Relaxed point defects in YScN2 (R-3m)

Each is one defect in a periodic cell, named by the atoms that it adds and removes. Nearby atoms may have rearranged, and its site needn't be the most stable one. Unless it was free, the lattice is the bulk crystal's, which may come from another functional.

One Sc vacancy (N30Sc14Y15, charge -3), loosely relaxed in r2SCAN:
59
Lattice="-3.326 -7.6812 5.4293 -8.3151 0.9601 5.4293 -8.3151 -0.9601 -5.4293" pbc="T T T"
Sc -9.987 -1.909 -2.716
Sc -6.647 -1.929 -2.724
N -9.979 -3.852 -1.446
N -8.322 -0.976 -1.417
N -11.606 -0.942 -1.435
N -5.017 -0.944 -1.445
Y -9.978 -5.761 -0.006
Y -11.668 -2.882 -0.022
Y -4.969 -2.878 -0.02
Y -3.35 0.001 0.011
Y -8.31 -2.836 0.078
Y -9.928 -0.023 0.086
Y -6.698 -0.024 0.073
N -10.122 -2.007 1.331
N -6.513 -2 1.335
N -13.314 -7.682 1.445
N -9.981 -7.665 1.439
N -14.967 -4.805 1.429
N -11.673 -4.836 1.402
N -8.318 -4.785 1.42
N -4.972 -4.791 1.415
N -16.626 -1.904 1.406
N -13.34 -1.933 1.428
N -3.302 -1.934 1.436
Sc -14.942 -6.728 2.741
Sc -11.628 -6.715 2.708
Sc -8.335 -6.729 2.746
Sc -16.648 -3.843 2.714
Sc -13.334 -3.835 2.672
Sc -9.936 -3.767 2.711
Sc -6.674 -3.797 2.709
Sc -3.305 -3.831 2.674
Sc -11.568 -0.96 2.716
Sc -5.065 -0.958 2.709
N -11.594 -2.854 3.948
N -13.312 -5.752 3.989
N -9.986 -5.799 3.982
N -6.67 -5.768 4.005
N -3.327 -5.773 4.001
N -16.598 -5.725 4.017
N -14.958 -2.878 3.974
N -5.035 -2.889 3.978
N -8.326 -3.053 4.074
N -10.118 0.086 4.087
N -6.513 0.089 4.088
Y -9.939 -1.893 5.345
Y -6.699 -1.892 5.334
Y -8.32 0.919 5.342
Y -16.61 -7.677 5.441
Y -14.954 -4.785 5.438
Y -11.631 -4.786 5.401
Y -8.328 -4.819 5.447
Y -5.005 -4.813 5.414
N -11.631 -6.547 6.779
N -14.924 -6.713 6.87
N -8.368 -6.747 6.902
N -9.972 -3.801 6.866
Sc -13.284 -5.802 8.138
Sc -10.021 -5.83 8.142

One Sc vacancy (N30Sc14Y15, charge -1, atomic moments summing to 1.5 μB), loosely relaxed in r2SCAN:
59
Lattice="-3.326 -7.6812 5.4293 -8.3151 0.9601 5.4293 -8.3151 -0.9601 -5.4293" pbc="T T T"
Sc -9.987 -1.91 -2.715
Sc -6.646 -1.929 -2.724
N -9.976 -3.85 -1.445
N -8.321 -0.973 -1.41
N -11.608 -0.943 -1.436
N -5.017 -0.945 -1.442
Y -9.978 -5.76 -0.005
Y -11.667 -2.889 -0.02
Y -4.969 -2.877 -0.027
Y -3.349 0 0.017
Y -8.317 -2.852 0.05
Y -9.942 -0.018 0.065
Y -6.694 -0.024 0.052
N -13.309 -7.681 1.439
N -9.983 -7.669 1.436
N -14.963 -4.803 1.429
N -11.663 -4.827 1.413
N -8.318 -4.783 1.429
N -4.985 -4.794 1.42
N -10.116 -1.999 1.354
N -6.514 -1.996 1.356
N -16.626 -1.906 1.399
N -13.338 -1.934 1.428
N -3.301 -1.932 1.432
Sc -14.936 -6.722 2.742
Sc -11.635 -6.72 2.705
Sc -8.344 -6.732 2.741
Sc -16.64 -3.839 2.717
Sc -13.338 -3.839 2.675
Sc -9.948 -3.8 2.702
Sc -6.663 -3.832 2.71
Sc -3.299 -3.827 2.678
Sc -11.591 -0.953 2.71
Sc -5.042 -0.966 2.714
N -13.314 -5.755 3.99
N -9.983 -5.792 3.988
N -6.659 -5.764 3.999
N -3.327 -5.774 3.992
N -16.609 -5.734 4.007
N -14.964 -2.879 3.981
N -11.608 -2.858 3.968
N -5.02 -2.876 3.978
N -8.325 -3.049 4.06
N -10.117 0.08 4.064
N -6.519 0.08 4.065
Y -16.61 -7.672 5.44
Y -14.961 -4.788 5.427
Y -11.634 -4.786 5.393
Y -5 -4.81 5.424
Y -9.942 -1.893 5.366
Y -6.686 -1.9 5.355
Y -8.315 0.935 5.37
Y -8.325 -4.817 5.456
N -11.632 -6.55 6.792
N -14.939 -6.726 6.87
N -8.352 -6.743 6.882
N -9.976 -3.807 6.86
Sc -13.296 -5.765 8.139
Sc -10.009 -5.797 8.15

One Sc vacancy (N30Sc14Y15, charge -2, atomic moments summing to 0.8 μB), loosely relaxed in r2SCAN:
59
Lattice="-3.326 -7.6812 5.4293 -8.3151 0.9601 5.4293 -8.3151 -0.9601 -5.4293" pbc="T T T"
Sc -9.982 -1.909 -2.715
Sc -6.649 -1.928 -2.722
N -9.979 -3.852 -1.447
N -8.322 -0.972 -1.407
N -11.61 -0.947 -1.439
N -5.018 -0.948 -1.443
Y -9.978 -5.756 -0.002
Y -11.662 -2.885 -0.017
Y -4.962 -2.884 -0.027
Y -8.31 -2.85 0.062
Y -9.95 -0.019 0.07
Y -6.687 -0.031 0.066
N -10.109 -1.999 1.343
N -6.51 -2.002 1.336
N -13.315 -7.679 1.448
N -9.98 -7.67 1.432
N -14.966 -4.805 1.431
N -11.674 -4.833 1.403
N -8.307 -4.788 1.422
N -4.975 -4.799 1.418
N -16.624 -1.904 1.4
N -13.341 -1.934 1.425
N -3.299 -1.93 1.436
Sc -14.939 -6.722 2.749
Sc -11.627 -6.717 2.701
Sc -8.347 -6.731 2.745
Sc -16.644 -3.842 2.717
Sc -13.336 -3.836 2.676
Sc -9.944 -3.789 2.691
Sc -6.659 -3.81 2.7
Sc -3.3 -3.831 2.674
Sc -5.063 -0.969 2.702
Sc -11.575 -0.95 2.714
N -11.589 -2.858 3.947
N -13.304 -5.754 3.989
N -9.982 -5.795 3.991
N -6.673 -5.762 4.002
N -3.33 -5.771 4
N -16.606 -5.726 4.014
N -14.96 -2.879 3.975
N -5.023 -2.881 3.976
N -8.327 -3.061 4.059
N -10.126 0.08 4.08
N -6.519 0.084 4.083
Y -6.692 -1.902 5.348
Y -16.6 -7.671 5.439
Y -6.678 -7.677 5.447
Y -14.952 -4.791 5.425
Y -11.634 -4.776 5.389
Y -5.009 -4.814 5.42
Y -9.943 -1.885 5.357
Y -8.331 0.929 5.356
Y -8.324 -4.819 5.461
N -11.637 -6.539 6.787
N -14.932 -6.714 6.878
N -8.366 -6.739 6.901
N -9.976 -3.804 6.861
Sc -13.297 -5.787 8.155
Sc -10.016 -5.815 8.154

One Sc vacancy (N30Sc14Y15, charge +1), loosely relaxed in r2SCAN:
59
Lattice="-3.326 -7.6812 5.4293 -8.3151 0.9601 5.4293 -8.3151 -0.9601 -5.4293" pbc="T T T"
Sc -10.033 -1.909 -2.715
Sc -6.726 -1.942 -2.71
N -10.03 -3.836 -1.431
N -8.353 -0.959 -1.395
N -4.988 -0.953 -1.434
N -11.632 -0.943 -1.398
Y -10.008 -5.728 0.004
Y -11.724 -2.882 -0.048
Y -8.294 -2.862 0.009
Y -4.983 -2.876 -0.019
Y -11.576 -8.596 0.062
Y -6.76 -0.027 0.094
N -6.551 -2.014 1.35
N -13.344 -7.699 1.414
N -10.048 -7.68 1.432
N -14.999 -4.81 1.436
N -11.674 -4.787 1.426
N -8.366 -4.758 1.433
N -5.023 -4.794 1.422
N -16.673 -1.892 1.384
N -13.369 -1.926 1.433
N -3.306 -1.924 1.394
N -10.152 -1.858 1.496
N -9.519 -1.274 2.433
Sc -15.001 -6.691 2.747
Sc -11.658 -6.721 2.727
Sc -16.67 -3.854 2.715
Sc -13.356 -3.86 2.674
Sc -6.723 -3.751 2.691
Sc -3.328 -3.795 2.693
Sc -11.887 -1.009 2.672
Sc -5.137 -0.963 2.734
Sc -8.3 -6.749 2.764
Sc -9.967 -3.967 2.798
N -13.356 -5.75 3.98
N -10.017 -5.793 3.992
N -6.658 -5.842 4.024
N -3.379 -5.79 3.988
N -16.645 -5.725 3.999
N -15.033 -2.863 3.981
N -11.658 -2.863 3.965
N -5.039 -2.861 3.989
N -8.389 -3.083 4.075
N -6.58 0.104 4.089
Y -16.635 -7.655 5.421
Y -13.336 -7.582 5.435
Y -15.019 -4.758 5.416
Y -11.667 -4.77 5.389
Y -5.04 -4.818 5.411
Y -9.978 -1.99 5.416
Y -6.738 -1.895 5.353
Y -8.349 -4.836 5.477
Y -6.779 -7.643 5.563
N -11.726 -6.535 6.789
N -10.012 -3.78 6.83
N -8.374 -6.771 6.882
N -14.988 -6.686 6.895
Sc -13.334 -5.574 8.033
Sc -10.096 -5.821 8.182

One Sc vacancy (N30Sc14Y15, charge +3), loosely relaxed in r2SCAN:
59
Lattice="-3.326 -7.6812 5.4293 -8.3151 0.9601 5.4293 -8.3151 -0.9601 -5.4293" pbc="T T T"
Sc -9.931 -1.955 -2.711
Sc -6.628 -1.939 -2.718
N -9.956 -3.852 -1.477
N -11.67 -0.963 -1.443
N -8.324 -0.965 -1.39
N -4.968 -0.975 -1.429
Y -4.955 -2.922 -0.07
Y -13.3 -5.773 0.01
Y -9.978 -5.732 0.033
Y -11.675 -2.919 -0.042
Y -10 -0.063 0.019
Y -3.355 -0.008 0.011
Y -11.649 -8.564 0.104
Y -8.314 -2.844 0.08
Y -6.633 -0.095 0.074
N -10.15 -1.999 1.347
N -13.292 -7.736 1.38
N -9.975 -7.716 1.403
N -4.959 -4.87 1.395
N -14.957 -4.795 1.42
N -11.668 -4.846 1.436
N -8.33 -4.786 1.448
N -6.459 -2.002 1.367
N -16.616 -1.905 1.373
N -13.338 -1.912 1.4
N -3.269 -1.944 1.388
Sc -11.634 -1.06 2.613
Sc -4.837 -1.128 2.581
Sc -15.009 -6.791 2.744
Sc -8.34 -6.728 2.748
Sc -13.321 -3.909 2.683
Sc -3.285 -3.854 2.699
Sc -16.604 -3.797 2.748
Sc -9.945 -3.791 2.683
Sc -6.711 -3.715 2.712
Sc -11.634 -6.716 2.768
N -8.488 0.34 3.087
N -9.66 0.035 3.673
N -16.672 -5.823 3.977
N -13.289 -5.782 4.011
N -10.008 -5.848 4.041
N -6.64 -5.843 4.005
N -3.311 -5.704 3.986
N -14.981 -2.911 3.965
N -11.58 -2.887 3.974
N -5.033 -2.856 3.955
N -8.29 -3.039 4.11
Y -11.635 -4.759 5.343
Y -8.327 -4.87 5.42
Y -14.974 -4.774 5.423
Y -9.887 -1.964 5.354
Y -16.543 -7.639 5.53
Y -6.673 -2.041 5.466
N -15.011 -6.718 6.837
N -8.321 -6.791 6.918
N -9.993 -3.886 6.855
N -11.75 -6.92 7.243
Sc -13.437 -5.557 8.123
Sc -9.957 -5.558 8.136

One Sc vacancy (N30Sc14Y15, atomic moments summing to 0.9 μB), loosely relaxed in r2SCAN:
59
Lattice="-3.326 -7.6812 5.4293 -8.3151 0.9601 5.4293 -8.3151 -0.9601 -5.4293" pbc="T T T"
Sc -10.031 -1.896 -2.712
Sc -6.738 -1.934 -2.708
N -10.033 -3.838 -1.432
N -8.353 -0.965 -1.39
N -4.999 -0.956 -1.443
N -11.64 -0.937 -1.415
Y -11.721 -2.887 -0.054
Y -11.592 -8.607 0.049
Y -10.007 -5.726 0.012
Y -8.304 -2.857 0.021
Y -4.991 -2.874 -0.008
Y -6.751 -0.014 0.088
N -6.561 -2.008 1.35
N -13.35 -7.698 1.428
N -10.047 -7.676 1.431
N -14.995 -4.808 1.446
N -11.698 -4.819 1.422
N -8.363 -4.757 1.437
N -5.022 -4.791 1.423
N -16.666 -1.892 1.391
N -13.368 -1.925 1.44
N -10.205 -1.947 1.411
N -3.313 -1.93 1.401
N -9.55 -1.321 2.368
Sc -11.657 -6.699 2.729
Sc -16.673 -3.855 2.721
Sc -13.365 -3.866 2.679
Sc -6.722 -3.756 2.715
Sc -3.321 -3.786 2.684
Sc -11.9 -1.01 2.67
Sc -5.131 -0.954 2.739
Sc -14.991 -6.703 2.76
Sc -8.314 -6.735 2.76
Sc -9.961 -3.901 2.775
N -10.017 -5.782 3.987
N -6.664 -5.838 4.019
N -3.373 -5.79 3.989
N -16.647 -5.721 4.011
N -13.354 -5.748 3.997
N -15.035 -2.86 3.989
N -5.045 -2.865 3.99
N -11.656 -2.844 3.963
N -8.338 -3.097 4.104
N -6.582 0.105 4.091
Y -16.634 -7.655 5.422
Y -15.014 -4.765 5.426
Y -11.665 -4.761 5.39
Y -5.04 -4.816 5.419
Y -9.965 -1.97 5.385
Y -6.735 -1.901 5.351
Y -13.318 -7.611 5.49
Y -6.759 -7.646 5.544
Y -8.354 -4.836 5.488
N -11.678 -6.503 6.782
N -10.005 -3.76 6.839
N -8.372 -6.776 6.888
N -14.985 -6.693 6.899
Sc -13.318 -5.585 8.048
Sc -10.094 -5.821 8.163

One Sc vacancy (N30Sc14Y15, charge +2, atomic moments summing to 0.7 μB), loosely relaxed in r2SCAN:
59
Lattice="-3.326 -7.6812 5.4293 -8.3151 0.9601 5.4293 -8.3151 -0.9601 -5.4293" pbc="T T T"
Sc -10.037 -1.905 -2.719
Sc -6.745 -1.928 -2.717
N -10.035 -3.826 -1.421
N -8.356 -0.964 -1.396
N -4.993 -0.958 -1.441
N -11.626 -0.944 -1.391
Y -11.742 -2.903 -0.077
Y -10.004 -5.728 -0.001
Y -8.277 -2.893 -0.033
Y -4.989 -2.875 -0.012
Y -11.568 -8.588 0.064
Y -6.762 -0.028 0.097
N -13.345 -7.697 1.408
N -10.049 -7.682 1.432
N -15.002 -4.804 1.439
N -11.669 -4.785 1.429
N -8.366 -4.766 1.434
N -5.021 -4.788 1.421
N -6.574 -2.015 1.351
N -16.67 -1.891 1.381
N -13.349 -1.915 1.438
N -3.305 -1.923 1.387
N -10.03 -1.86 1.541
N -9.552 -1.279 2.497
Sc -15.002 -6.694 2.744
Sc -11.664 -6.72 2.723
Sc -16.662 -3.864 2.707
Sc -13.355 -3.861 2.668
Sc -6.734 -3.752 2.683
Sc -3.335 -3.799 2.689
Sc -11.951 -0.999 2.68
Sc -5.146 -0.959 2.73
Sc -8.304 -6.743 2.763
Sc -9.968 -3.986 2.801
N -10.016 -5.791 3.991
N -6.655 -5.847 4.02
N -3.384 -5.784 3.984
N -16.642 -5.726 3.996
N -13.35 -5.749 3.984
N -15.028 -2.867 3.974
N -5.032 -2.852 3.988
N -11.652 -2.835 3.956
N -8.388 -3.072 4.071
N -6.581 0.096 4.09
Y -6.747 -1.901 5.346
Y -16.637 -7.648 5.41
Y -13.328 -7.571 5.427
Y -15.019 -4.76 5.411
Y -11.667 -4.771 5.389
Y -5.048 -4.816 5.41
Y -9.975 -2.004 5.435
Y -8.344 -4.836 5.473
Y -6.796 -7.637 5.573
N -11.721 -6.531 6.787
N -10.01 -3.775 6.833
N -8.371 -6.765 6.886
N -14.976 -6.723 6.919
Sc -13.326 -5.559 8.025
Sc -10.102 -5.823 8.182
